Relaxed point defects in CdMg2O3 (Immm)

Each is one defect in a periodic cell, named by the atoms that it adds and removes. Nearby atoms may have rearranged, and its site needn't be the most stable one. Unless it was free, the lattice is the bulk crystal's, which may come from another functional.

O in place of one Cd atom (Cd15Mg32O49, charge -2), loosely relaxed in r2SCAN:
96
Lattice="6.165 0 -8.8815 6.165 0 8.8815 6.165 -9.3796 0" pbc="T T T"
O 6.173 -0.566 -7.346
Mg 10.743 -7.69 -6.784
Mg 7.726 -1.678 -6.799
O 9.225 -6.412 -6.657
O 9.267 -2.961 -6.671
O 12.33 -8.78 -6.451
Cd 9.265 -9.364 -4.465
Mg 12.329 -6.274 -4.456
O 7.699 -4.697 -4.461
O 10.786 -4.67 -4.452
Mg 6.165 -3.113 -4.49
Mg 9.248 -3.086 -4.454
O 4.641 -1.742 -4.51
O 7.69 -1.742 -4.523
O 10.773 -7.599 -4.385
O 13.887 -7.598 -4.386
Mg 9.234 -6.279 -4.432
Cd 6.164 -0.012 -4.399
O 12.33 -2.955 -2.273
O 6.168 -2.926 -2.253
O 9.227 -2.947 -2.296
Mg 10.768 -7.799 -2.215
Mg 13.89 -7.798 -2.217
O 6.164 -6.439 -2.237
O 9.225 -6.435 -2.235
O 12.329 -6.436 -2.207
Cd 7.692 -4.699 -2.247
Cd 10.785 -4.683 -2.245
Mg 4.613 -1.569 -2.207
Mg 7.719 -1.567 -2.202
O 3.092 -0.005 -2.23
O 6.167 -0.009 -2.221
O 9.238 -0.004 -2.234
Mg 7.65 -7.848 -2.116
Mg 10.833 -1.552 -2.148
Mg 9.275 -6.268 -0.058
Mg 15.38 -6.271 -0.057
Mg 3.139 -3.145 -0.06
Mg 9.196 -3.145 -0.061
O 1.631 -1.908 -0.085
O 10.7 -1.905 -0.084
Cd 12.327 -9.378 -0.004
O 10.775 -7.672 -0.021
O 13.883 -7.675 -0.02
O 7.754 -7.54 0.003
O 16.903 -7.54 0.002
Mg 6.165 -6.321 -0.006
Mg 12.331 -6.303 -0.029
O 10.776 -4.761 -0.038
O 13.887 -4.762 -0.037
O 4.631 -4.644 -0.033
O 7.704 -4.642 -0.032
Mg 6.163 -3.086 -0.015
Mg 12.331 -3.058 -0.047
O 4.622 -1.722 -0.028
O 7.707 -1.725 -0.027
Cd 2.846 -0.024 -0.008
Cd 9.474 -0.024 -0.011
Mg 7.748 -7.687 2.098
Mg 10.773 -1.674 2.067
O 9.26 -9.372 2.191
O 12.335 -9.378 2.22
O 15.411 -9.371 2.191
Mg 10.788 -7.818 2.189
Mg 13.871 -7.818 2.191
O 12.329 -6.463 2.179
O 9.268 -6.411 2.223
O 6.165 -6.283 2.216
Cd 4.617 -4.65 2.201
Cd 10.783 -4.725 2.188
Cd 13.877 -4.725 2.188
Cd 7.713 -4.648 2.202
O 12.329 -3.076 2.189
O 9.232 -2.957 2.21
O 6.167 -2.91 2.189
Mg 4.622 -1.555 2.195
Mg 7.711 -1.554 2.196
Cd 9.231 -9.364 4.415
O 10.787 -7.635 4.392
O 13.872 -7.635 4.392
Mg 12.329 -6.301 4.422
O 7.71 -4.672 4.429
O 10.796 -4.697 4.421
Mg 6.167 -3.077 4.427
Mg 9.25 -3.086 4.429
O 4.615 -1.733 4.391
O 7.717 -1.732 4.393
Cd 12.33 -9.375 4.463
Mg 9.261 -6.278 4.45
O 9.268 -6.434 6.646
Cd 7.709 -4.683 6.637
Cd 10.803 -4.698 6.635
O 9.268 -2.949 6.585
Mg 7.666 -1.554 6.731
O 6.165 -0.004 6.657
Mg 10.842 -7.848 6.764

O in place of one Cd atom (Cd15Mg32O49, charge -4), loosely relaxed in r2SCAN:
96
Lattice="6.165 0 -8.8815 6.165 0 8.8815 6.165 -9.3796 0" pbc="T T T"
Mg 10.842 -7.77 -7.121
O 9.246 -6.436 -6.668
Cd 7.724 -4.692 -6.665
Mg 7.768 -1.597 -6.713
O 9.278 -2.951 -6.648
O 6.663 -0.073 -6.411
Mg 12.32 -6.31 -4.46
O 7.714 -4.715 -4.467
O 10.804 -4.704 -4.456
Cd 3.139 -0.006 -4.487
Cd 9.209 -0.007 -4.461
O 13.893 -7.587 -4.372
Mg 9.264 -6.31 -4.442
Mg 6.167 -3.075 -4.448
Mg 9.287 -3.107 -4.424
Cd 6.142 -0.003 -4.425
O 10.789 -7.623 -4.302
O 4.636 -1.76 -4.288
O 7.753 -1.817 -4.348
Mg 13.883 -7.792 -2.25
O 6.213 -6.418 -2.304
Cd 7.717 -4.698 -2.251
O 9.241 -2.997 -2.292
O 12.375 -2.972 -2.297
Mg 7.677 -7.851 -2.164
Mg 10.777 -7.807 -2.209
O 9.244 -6.431 -2.22
O 12.325 -6.42 -2.199
Cd 4.63 -4.743 -2.18
Cd 10.795 -4.662 -2.197
O 6.171 -2.967 -2.193
Mg 4.623 -1.581 -2.208
Mg 7.732 -1.601 -2.244
O 3.082 -0.002 -2.23
O 6.197 -0.001 -2.221
O 9.252 -0.001 -2.231
Mg 10.867 -1.545 -2.025
O 10.761 -2.221 -0.156
O 13.849 -7.628 -0.053
Mg 12.433 -3.123 -0.055
Cd 12.341 -9.378 0.013
O 10.784 -7.714 -0.03
O 7.774 -7.557 -0.018
Mg 6.274 -6.275 -0.045
Mg 9.3 -6.324 -0.013
Mg 12.288 -6.319 -0.014
Mg 15.265 -6.18 -0.037
O 10.766 -4.923 0.008
O 7.68 -4.67 -0.007
O 13.823 -4.718 -0.015
O 4.617 -4.413 0.008
Mg 9.165 -3.193 -0.004
Mg 6.143 -3.055 -0.014
Mg 3.152 -3.048 -0.026
O 1.614 -1.84 -0.015
O 7.705 -1.756 -0.048
O 4.63 -1.651 -0.031
Cd 2.874 -0.004 0.013
Cd 9.268 -0.019 0.007
O 17.347 -9.299 0.73
Mg 11.028 -1.479 1.762
Mg 7.7 -7.845 2.148
O 12.287 -9.377 2.237
Mg 10.793 -7.83 2.226
O 6.18 -6.44 2.218
O 9.25 -6.448 2.228
O 12.332 -6.443 2.2
Cd 4.641 -4.714 2.185
Cd 7.725 -4.697 2.213
Cd 10.799 -4.653 2.2
O 12.374 -2.965 2.224
O 6.186 -2.931 2.203
O 9.266 -2.942 2.221
Mg 4.651 -1.552 2.228
O 3.254 -0.013 2.206
O 15.09 -9.364 2.28
Mg 13.853 -7.812 2.268
Mg 7.722 -1.572 2.264
O 10.795 -7.633 4.381
O 13.872 -7.62 4.436
Mg 9.268 -6.291 4.44
O 7.697 -4.678 4.405
O 10.806 -4.681 4.437
Mg 6.177 -3.093 4.443
Mg 9.281 -3.071 4.429
O 4.641 -1.756 4.386
O 7.716 -1.764 4.442
Mg 12.33 -6.29 4.451
Cd 6.162 -0.002 4.47
O 9.21 -6.388 6.555
Cd 7.715 -4.68 6.615
O 9.249 -2.955 6.663
Mg 7.68 -1.537 6.716
O 6.191 -0.004 6.652
Mg 10.857 -7.84 6.867
O 10.724 -7.067 8.686

O in place of one Cd atom (Cd15Mg32O49, charge -1, atomic moments summing to 0.9 μB), loosely relaxed in r2SCAN:
96
Lattice="6.165 0 -8.8815 6.165 0 8.8815 6.165 -9.3796 0" pbc="T T T"
O 6.166 -0.603 -7.253
Mg 10.69 -7.679 -6.77
Mg 7.806 -1.695 -6.79
O 9.208 -6.398 -6.654
O 9.288 -2.983 -6.672
O 12.33 -8.802 -6.567
O 7.684 -1.714 -4.551
O 7.692 -4.676 -4.468
O 10.791 -4.691 -4.457
Mg 6.165 -3.096 -4.474
O 4.645 -1.714 -4.549
Cd 12.33 -9.373 -4.404
O 10.79 -7.628 -4.434
O 13.87 -7.628 -4.435
Mg 9.233 -6.277 -4.432
Mg 12.331 -6.267 -4.448
Mg 9.247 -3.088 -4.448
O 6.166 -2.922 -2.265
O 9.229 -2.944 -2.292
O 12.33 -2.949 -2.256
Mg 10.77 -7.804 -2.213
Mg 13.889 -7.803 -2.213
O 6.165 -6.442 -2.229
O 9.235 -6.436 -2.247
O 12.33 -6.44 -2.229
Cd 7.692 -4.699 -2.25
Cd 10.786 -4.678 -2.245
Mg 4.613 -1.565 -2.194
Mg 7.718 -1.564 -2.193
O 3.102 -0.002 -2.23
O 6.165 -0.01 -2.221
O 9.227 -0.003 -2.23
Mg 7.652 -7.851 -2.113
Mg 10.832 -1.541 -2.139
Mg 9.284 -6.261 -0.058
Mg 15.377 -6.261 -0.058
Mg 3.137 -3.144 -0.058
Mg 9.194 -3.145 -0.058
O 1.628 -1.875 -0.06
O 10.702 -1.875 -0.06
Cd 12.33 -9.378 0.001
O 10.784 -7.664 -0.021
O 13.877 -7.666 -0.021
O 7.763 -7.55 0.013
O 16.899 -7.55 0.014
Mg 6.165 -6.339 -0.013
Mg 12.331 -6.291 -0.033
O 10.776 -4.747 -0.036
O 13.885 -4.747 -0.035
O 4.623 -4.648 -0.034
O 7.707 -4.648 -0.034
Mg 6.165 -3.099 -0.016
Mg 12.33 -3.043 -0.047
O 4.627 -1.728 -0.027
O 7.703 -1.729 -0.027
Cd 2.904 -0.013 -0.013
Cd 9.426 -0.013 -0.014
Mg 7.806 -7.679 2.111
Mg 10.69 -1.694 2.089
Mg 10.799 -7.815 2.193
Mg 13.861 -7.815 2.193
O 12.33 -6.45 2.18
O 6.165 -6.357 2.206
O 9.288 -6.397 2.228
Cd 4.631 -4.669 2.197
Cd 7.7 -4.669 2.197
Cd 10.797 -4.712 2.187
Cd 13.864 -4.712 2.187
O 9.207 -2.982 2.209
O 12.33 -3.005 2.174
O 6.165 -2.929 2.188
Mg 4.636 -1.565 2.197
Mg 7.694 -1.564 2.197
O 3.065 -0.001 2.194
O 6.165 -0.001 2.226
O 9.266 -0.001 2.194
Cd 9.257 -9.371 4.425
Cd 15.403 -9.371 4.425
O 10.789 -7.632 4.388
O 13.872 -7.631 4.387
Mg 9.262 -6.278 4.449
Mg 12.33 -6.294 4.426
O 7.705 -4.691 4.425
O 10.803 -4.676 4.413
Mg 6.166 -3.084 4.434
Mg 9.247 -3.089 4.433
O 4.618 -1.741 4.386
O 7.713 -1.741 4.386
Cd 12.331 -9.377 4.477
O 9.26 -6.436 6.635
Cd 7.709 -4.678 6.637
Cd 10.803 -4.698 6.632
O 9.266 -2.944 6.59
Mg 7.664 -1.541 6.742
O 6.165 -0.002 6.68
Mg 10.843 -7.851 6.768

O in place of one Cd atom (Cd15Mg32O49, charge -3, atomic moments summing to 0.9 μB), loosely relaxed in r2SCAN:
96
Lattice="6.165 0 -8.8815 6.165 0 8.8815 6.165 -9.3796 0" pbc="T T T"
Mg 10.722 -7.708 -6.85
Mg 7.691 -1.789 -6.87
O 9.216 -6.421 -6.662
O 9.265 -2.976 -6.664
O 5.366 0 -6.618
O 7.454 -0.001 -6.449
Cd 6.172 -0.001 -4.571
O 7.689 -4.724 -4.466
O 10.79 -4.679 -4.466
Cd 3.146 -0.002 -4.517
Mg 9.224 -6.298 -4.431
Mg 12.308 -6.288 -4.429
Mg 6.145 -3.094 -4.429
Mg 9.255 -3.089 -4.43
O 10.76 -7.59 -4.342
O 13.868 -7.547 -4.324
O 4.597 -1.792 -4.34
O 7.703 -1.832 -4.323
Mg 13.875 -7.819 -2.256
Cd 7.694 -4.696 -2.25
Cd 10.782 -4.686 -2.25
Mg 7.709 -1.562 -2.256
O 6.152 0 -2.279
O 9.248 -0.001 -2.288
Mg 7.658 -7.861 -2.161
Mg 10.768 -7.817 -2.234
O 6.156 -6.43 -2.245
O 9.224 -6.413 -2.236
O 12.319 -6.404 -2.211
O 6.155 -2.978 -2.21
O 9.253 -2.975 -2.239
O 12.322 -2.952 -2.244
Mg 4.604 -1.564 -2.231
Mg 10.812 -1.522 -2.193
O 3.058 -0.001 -2.202
O 10.799 -7.62 -0.066
O 13.861 -7.647 -0.069
O 16.875 -7.531 -0.059
Mg 6.133 -6.329 -0.09
Mg 9.287 -6.257 -0.086
Mg 12.334 -6.285 -0.062
Mg 15.36 -6.262 -0.087
Mg 3.122 -3.124 -0.087
Mg 6.169 -3.096 -0.061
Mg 9.195 -3.118 -0.086
Mg 12.299 -3.053 -0.09
O 10.711 -1.851 -0.057
O 4.635 -1.762 -0.066
O 7.697 -1.732 -0.068
O 7.747 -7.511 -0.037
O 4.618 -4.663 -0.026
O 10.783 -4.72 -0.027
O 13.866 -4.731 -0.024
O 7.701 -4.647 -0.025
O 1.582 -1.87 -0.037
Cd 6.135 -0.001 -0.024
Cd 9.429 -0.001 -0.02
Cd 2.849 -0.001 0.086
Mg 7.689 -7.592 2.014
Mg 10.724 -1.674 2.029
O 3.63 -0.003 2.125
O 15.166 -9.378 2.159
Mg 10.862 -7.789 2.177
Mg 13.857 -7.84 2.183
O 6.129 -6.393 2.201
O 9.264 -6.406 2.215
O 12.343 -6.437 2.185
Cd 4.614 -4.68 2.195
Cd 7.699 -4.659 2.195
Cd 10.778 -4.702 2.195
Cd 13.863 -4.722 2.197
O 9.217 -2.959 2.22
O 12.295 -2.989 2.201
O 6.179 -2.943 2.185
Mg 4.697 -1.593 2.177
Mg 7.694 -1.541 2.182
O 6.278 -0.001 2.204
Cd 2.969 0 4.243
O 10.789 -7.621 4.426
O 13.868 -7.643 4.439
Mg 12.333 -6.3 4.447
O 7.691 -4.656 4.415
O 10.789 -4.704 4.416
Mg 6.168 -3.08 4.447
Mg 9.225 -3.082 4.449
O 4.624 -1.761 4.429
O 7.704 -1.738 4.437
Cd 6.136 -0.001 4.431
Mg 9.257 -6.291 4.452
O 9.253 -6.406 6.641
Cd 7.694 -4.686 6.632
Cd 10.783 -4.693 6.632
O 9.224 -2.968 6.645
O 6.156 -0.001 6.643
Mg 10.813 -7.86 6.691
Mg 7.659 -1.52 6.722

Mg in place of one O atom (Cd16Mg33O47, charge +2), loosely relaxed in r2SCAN:
96
Lattice="6.165 0 -8.8815 6.165 0 8.8815 6.165 -9.3796 0" pbc="T T T"
O 12.345 -8.856 -6.651
Cd 7.737 -4.705 -6.676
O 9.342 -3.049 -6.666
Mg 7.832 -1.719 -6.65
O 9.251 -6.48 -6.645
Mg 10.431 -7.991 -6.27
O 7.721 -4.664 -4.489
Mg 6.165 -3.081 -4.48
Mg 9.3 -3.125 -4.492
O 4.603 -1.72 -4.518
O 7.727 -1.717 -4.518
O 10.784 -7.628 -4.358
Mg 9.233 -6.229 -4.382
O 10.791 -4.691 -4.399
Cd 6.162 -0.033 -4.422
O 13.88 -7.627 -4.343
Cd 9.329 -0.08 -4.334
Mg 12.33 -6.23 -4.216
O 6.161 -6.366 -2.438
Mg 7.693 -7.765 -2.268
Cd 7.785 -4.558 -2.324
O 6.165 -2.898 -2.271
O 12.33 -9.359 -2.212
O 9.221 -9.334 -2.163
O 15.44 -9.333 -2.16
Mg 10.769 -7.777 -2.176
Mg 13.891 -7.776 -2.174
O 9.227 -6.397 -2.215
O 12.329 -6.418 -2.154
Cd 10.789 -4.64 -2.186
O 9.262 -2.868 -2.222
Mg 10.804 -1.575 -2.213
Mg 4.625 -1.539 -2.164
Mg 7.704 -1.539 -2.164
O 12.331 -2.912 -2.127
Mg 6.167 -5.866 -0.598
O 7.57 -7.484 -0.078
O 4.636 -4.607 -0.098
O 7.697 -4.606 -0.1
Cd 9.219 -9.327 0.037
Cd 12.329 -9.349 0.006
Cd 15.437 -9.331 0.037
O 10.756 -7.619 0.022
O 13.902 -7.618 0.025
O 17.089 -7.493 -0.041
Mg 12.329 -6.253 0.001
Mg 9.218 -6.239 -0.018
Mg 15.442 -6.239 -0.013
O 10.773 -4.674 0.014
O 13.888 -4.671 0.015
Mg 3.125 -3.099 0.015
Mg 9.205 -3.099 0.014
Mg 12.329 -3.116 0.038
Mg 6.164 -3.029 0.032
O 4.618 -1.69 -0.002
O 7.711 -1.691 -0.002
Cd 12.328 -0.118 -0.02
O 1.561 -1.727 0.091
O 10.768 -1.729 0.092
Mg 6.185 -7.2 1.26
O 12.332 -9.343 2.221
Mg 10.852 -7.792 2.216
Mg 13.805 -7.789 2.217
O 9.236 -6.485 2.23
O 12.327 -6.406 2.217
Cd 4.797 -4.857 2.207
Cd 7.537 -4.851 2.209
Cd 10.754 -4.707 2.205
O 9.151 -3.051 2.216
O 6.165 -2.903 2.206
O 12.33 -2.888 2.223
Mg 10.661 -1.724 2.232
Mg 4.649 -1.6 2.212
Mg 7.681 -1.599 2.213
O 3.124 -0.098 2.27
O 9.215 -0.098 2.268
Mg 8.075 -8.001 2.64
Cd 12.33 -9.377 4.433
O 10.761 -7.644 4.404
O 13.893 -7.643 4.405
Mg 12.328 -6.252 4.397
O 10.769 -4.666 4.392
Mg 6.165 -3.122 4.405
Mg 9.196 -3.123 4.394
Mg 9.262 -6.226 4.509
O 7.704 -4.691 4.486
O 4.654 -1.761 4.458
O 7.677 -1.759 4.458
Cd 9.171 -0.072 4.541
Mg 10.802 -7.768 6.614
Cd 10.712 -4.557 6.56
O 12.328 -9.35 6.664
O 9.272 -6.398 6.677
Cd 7.706 -4.641 6.698
O 9.233 -2.869 6.66
Mg 7.692 -1.573 6.666

Mg in place of one O atom (Cd16Mg33O47, charge +4), loosely relaxed in r2SCAN:
96
Lattice="6.165 0 -8.8815 6.165 0 8.8815 6.165 -9.3796 0" pbc="T T T"
O 11.162 -7.278 -8.388
O 9.279 -2.992 -6.661
Mg 7.801 -1.654 -6.674
O 12.6 -8.783 -6.62
O 9.25 -6.394 -6.604
Mg 10.618 -7.88 -6.515
O 10.843 -7.594 -4.485
O 10.852 -4.736 -4.465
O 7.691 -4.641 -4.472
Mg 6.183 -3.058 -4.478
Mg 9.26 -3.147 -4.478
O 4.621 -1.725 -4.506
O 7.721 -1.684 -4.501
Mg 9.251 -6.248 -4.444
Cd 6.122 -0.015 -4.407
Cd 9.4 -0.228 -4.268
O 13.874 -7.594 -4.17
Mg 12.322 -6.247 -4.093
O 6.074 -6.396 -2.482
Mg 7.693 -7.774 -2.372
O 9.255 -6.376 -2.3
Cd 7.739 -4.623 -2.277
O 6.152 -2.93 -2.257
O 9.256 -9.353 -2.233
O 12.33 -9.369 -2.194
Mg 10.761 -7.803 -2.165
Cd 10.783 -4.642 -2.2
O 9.243 -2.904 -2.201
O 12.339 -2.942 -2.151
Mg 7.673 -1.564 -2.159
Mg 10.827 -1.601 -2.157
Mg 4.606 -1.528 -2.175
O 15.457 -9.324 -2.131
Mg 13.895 -7.789 -2.109
O 12.31 -6.415 -2.08
Cd 13.878 -4.656 -2.144
Mg 5.972 -5.985 -0.614
O 7.649 -7.614 -0.396
Mg 9.198 -6.271 -0.132
O 4.565 -4.597 -0.057
Cd 12.31 -9.368 0.004
Cd 15.386 -9.378 0.036
Cd 9.194 -9.33 0.017
Mg 12.313 -6.262 0.025
O 7.5 -4.798 -0.002
O 10.651 -4.677 0.026
O 13.822 -4.655 0.041
Mg 3.078 -3.065 -0.001
Mg 6.124 -3.073 -0.016
Mg 9.246 -3.074 -0.007
Mg 12.342 -3.073 0.033
O 7.698 -1.756 0.002
O 4.607 -1.702 -0.002
Cd 12.28 -0.002 -0.025
O 10.738 -7.621 0.056
O 13.93 -7.624 0.068
Mg 15.44 -6.215 0.071
O 1.531 -1.678 0.056
O 10.795 -1.691 0.058
Mg 6.907 -7.152 1.25
O 8.703 -6.577 2.053
Mg 10.855 -7.885 2.175
Mg 13.842 -7.771 2.229
O 12.263 -6.422 2.214
Cd 4.606 -4.681 2.19
Cd 10.767 -4.691 2.191
Cd 13.841 -4.676 2.223
Cd 7.7 -4.581 2.247
O 6.154 -2.986 2.192
O 9.195 -2.976 2.197
O 12.32 -2.865 2.219
Mg 10.687 -1.684 2.234
Mg 4.645 -1.617 2.194
Mg 7.682 -1.574 2.21
O 6.228 -0.012 2.208
O 9.326 -0.036 2.226
O 3.236 -0.115 2.291
Mg 8.186 -8.186 2.97
O 10.635 -7.647 4.296
O 13.859 -7.64 4.378
Mg 12.289 -6.255 4.356
O 10.677 -4.697 4.36
Mg 9.228 -3.072 4.442
O 7.694 -1.759 4.414
Cd 6.186 -0.033 4.402
O 7.658 -4.733 4.479
Mg 6.181 -3.145 4.475
O 4.677 -1.84 4.454
Cd 9.225 -0.014 4.46
Mg 9.202 -6.191 4.619
Mg 10.77 -7.82 6.404
O 12.25 -9.357 6.614
Cd 10.713 -4.542 6.552
O 9.214 -2.887 6.646
Mg 7.693 -1.547 6.661
O 9.329 -6.415 6.785

Mg in place of one O atom (Cd16Mg33O47, charge +3, atomic moments summing to 0.6 μB), loosely relaxed in r2SCAN:
96
Lattice="6.165 0 -8.8815 6.165 0 8.8815 6.165 -9.3796 0" pbc="T T T"
O 11.092 -7.379 -8.482
O 9.303 -3.025 -6.665
Mg 7.805 -1.661 -6.671
O 12.62 -8.832 -6.631
O 9.226 -6.41 -6.615
Mg 10.609 -7.864 -6.524
O 10.825 -7.607 -4.479
O 7.679 -4.645 -4.475
Mg 9.281 -3.157 -4.491
Mg 6.176 -3.064 -4.481
O 4.614 -1.728 -4.512
O 7.725 -1.694 -4.506
Mg 9.245 -6.247 -4.444
O 10.815 -4.709 -4.427
Cd 6.124 -0.014 -4.418
Cd 9.394 -0.22 -4.265
O 13.879 -7.595 -4.194
Mg 12.32 -6.236 -4.163
O 6.075 -6.391 -2.464
Mg 7.687 -7.764 -2.345
O 9.249 -6.387 -2.296
Cd 7.744 -4.614 -2.292
O 6.15 -2.913 -2.265
O 12.329 -9.364 -2.202
O 9.247 -9.349 -2.221
Mg 10.764 -7.793 -2.176
Cd 10.78 -4.642 -2.195
O 9.241 -2.892 -2.205
Mg 7.675 -1.56 -2.161
Mg 10.821 -1.602 -2.152
Mg 4.603 -1.527 -2.174
O 15.452 -9.32 -2.129
Mg 13.883 -7.781 -2.126
O 12.311 -6.41 -2.113
Cd 13.873 -4.649 -2.145
O 12.339 -2.929 -2.143
Mg 5.992 -5.99 -0.583
O 7.617 -7.571 -0.346
Mg 9.195 -6.267 -0.113
O 7.552 -4.731 -0.055
O 4.568 -4.608 -0.072
Cd 12.311 -9.366 0.004
Cd 15.401 -9.361 0.041
Cd 9.185 -9.316 0.026
O 10.748 -7.625 0.027
Mg 12.312 -6.256 0.013
O 10.672 -4.68 0.021
O 13.821 -4.66 0.035
Mg 3.093 -3.076 0.016
Mg 6.134 -3.062 -0.002
Mg 9.218 -3.094 -0.007
Mg 12.338 -3.082 0.039
O 4.607 -1.696 -0.007
O 7.701 -1.731 -0.003
Cd 12.286 -0.013 -0.014
O 13.917 -7.618 0.052
Mg 15.441 -6.223 0.058
O 1.539 -1.687 0.065
O 10.785 -1.71 0.062
Mg 6.844 -7.118 1.324
O 8.835 -6.604 2.028
O 12.395 -9.357 2.21
Mg 10.834 -7.853 2.167
Mg 13.827 -7.764 2.226
O 12.259 -6.411 2.213
Cd 4.723 -4.777 2.197
Cd 10.734 -4.712 2.194
Cd 13.861 -4.678 2.218
Cd 7.636 -4.645 2.25
O 9.172 -3.004 2.203
O 6.163 -2.932 2.192
O 12.317 -2.876 2.219
Mg 10.675 -1.701 2.23
Mg 4.646 -1.628 2.196
Mg 7.68 -1.571 2.211
O 9.328 -0.046 2.233
O 3.246 -0.131 2.293
Mg 8.208 -8.178 2.946
O 10.646 -7.646 4.319
O 13.852 -7.634 4.39
Mg 12.288 -6.248 4.365
O 10.691 -4.695 4.371
Mg 9.213 -3.08 4.438
O 7.694 -1.744 4.428
Cd 6.178 -0.022 4.405
O 7.686 -4.701 4.506
Mg 6.179 -3.13 4.47
O 4.677 -1.822 4.465
Cd 9.22 -0.008 4.467
Mg 9.208 -6.191 4.631
Mg 10.773 -7.814 6.445
O 12.258 -9.355 6.626
Cd 10.717 -4.539 6.562
O 9.218 -2.881 6.648
Mg 7.696 -1.546 6.665
O 9.315 -6.415 6.771

Cd in place of one O atom (Cd17Mg32O47, charge +2), loosely relaxed in r2SCAN:
96
Lattice="6.165 0 -8.8815 6.165 0 8.8815 6.165 -9.3796 0" pbc="T T T"
O 9.266 -2.954 -6.666
Mg 7.738 -1.636 -6.663
O 12.331 -9.197 -6.639
O 9.216 -6.445 -6.642
Mg 10.401 -8.038 -6.497
O 10.781 -7.629 -4.475
O 13.882 -7.63 -4.474
Mg 9.244 -6.247 -4.451
O 7.714 -4.675 -4.467
Mg 6.165 -3.087 -4.452
O 4.616 -1.726 -4.466
O 7.714 -1.726 -4.466
Cd 12.33 -9.377 -4.421
O 10.789 -4.69 -4.399
Mg 9.255 -3.094 -4.428
Cd 9.284 -0.056 -4.394
Mg 12.331 -6.233 -4.219
Mg 7.715 -7.809 -2.366
O 6.165 -6.438 -2.373
Cd 7.758 -4.621 -2.281
O 6.165 -2.935 -2.252
O 12.33 -9.362 -2.215
O 9.226 -9.341 -2.202
O 15.435 -9.342 -2.203
Mg 10.77 -7.793 -2.163
Mg 13.891 -7.792 -2.164
O 9.221 -6.436 -2.209
O 12.331 -6.436 -2.185
Cd 10.774 -4.664 -2.188
O 9.255 -2.898 -2.219
O 12.33 -2.933 -2.179
Mg 4.634 -1.565 -2.205
Mg 7.696 -1.565 -2.205
Mg 10.806 -1.571 -2.204
Mg 6.166 -6.116 -0.483
O 4.647 -4.673 -0.056
O 7.684 -4.673 -0.057
Cd 6.166 -9.352 0.002
Cd 9.244 -9.367 -0.006
Cd 12.33 -9.376 -0.001
Cd 15.416 -9.368 -0.007
O 10.769 -7.63 0.012
O 13.891 -7.631 0.011
Mg 9.229 -6.25 0.022
Mg 12.33 -6.26 -0.002
Mg 15.432 -6.251 0.022
O 10.776 -4.67 0.009
O 13.885 -4.671 0.009
Mg 3.085 -3.08 -0.021
Mg 6.164 -3.087 -0.013
Mg 9.245 -3.079 -0.021
Mg 12.329 -3.081 0.006
O 1.542 -1.708 0.031
O 4.624 -1.729 -0.018
O 7.705 -1.73 -0.018
O 10.788 -1.707 0.032
O 7.631 -7.546 0.156
O 17.03 -7.546 0.156
Cd 6.164 -6.687 1.867
O 12.331 -9.351 2.212
Mg 10.865 -7.789 2.216
Mg 13.795 -7.789 2.215
O 9.279 -6.444 2.24
O 12.33 -6.407 2.211
Cd 10.798 -4.68 2.211
Cd 13.862 -4.68 2.211
Cd 4.591 -4.595 2.235
Cd 7.739 -4.595 2.234
O 9.23 -2.954 2.215
O 6.165 -2.902 2.213
O 12.33 -2.91 2.219
Mg 4.645 -1.566 2.208
Mg 7.686 -1.566 2.208
Mg 10.756 -1.636 2.219
O 3.185 -0.093 2.231
O 9.146 -0.092 2.232
Mg 8.097 -8.039 2.385
O 10.779 -7.651 4.403
O 13.882 -7.65 4.402
Mg 12.33 -6.257 4.408
Mg 9.252 -6.247 4.432
O 10.781 -4.675 4.415
Cd 6.164 -0.022 4.424
O 7.707 -4.689 4.483
Mg 6.165 -3.113 4.467
Mg 9.239 -3.093 4.453
O 4.639 -1.756 4.459
O 7.692 -1.755 4.459
Cd 9.212 -0.055 4.488
Mg 10.781 -7.809 6.516
Cd 10.739 -4.621 6.601
O 12.33 -9.343 6.658
O 9.275 -6.435 6.673
Cd 7.721 -4.664 6.693
O 9.24 -2.898 6.662
Mg 7.689 -1.571 6.678
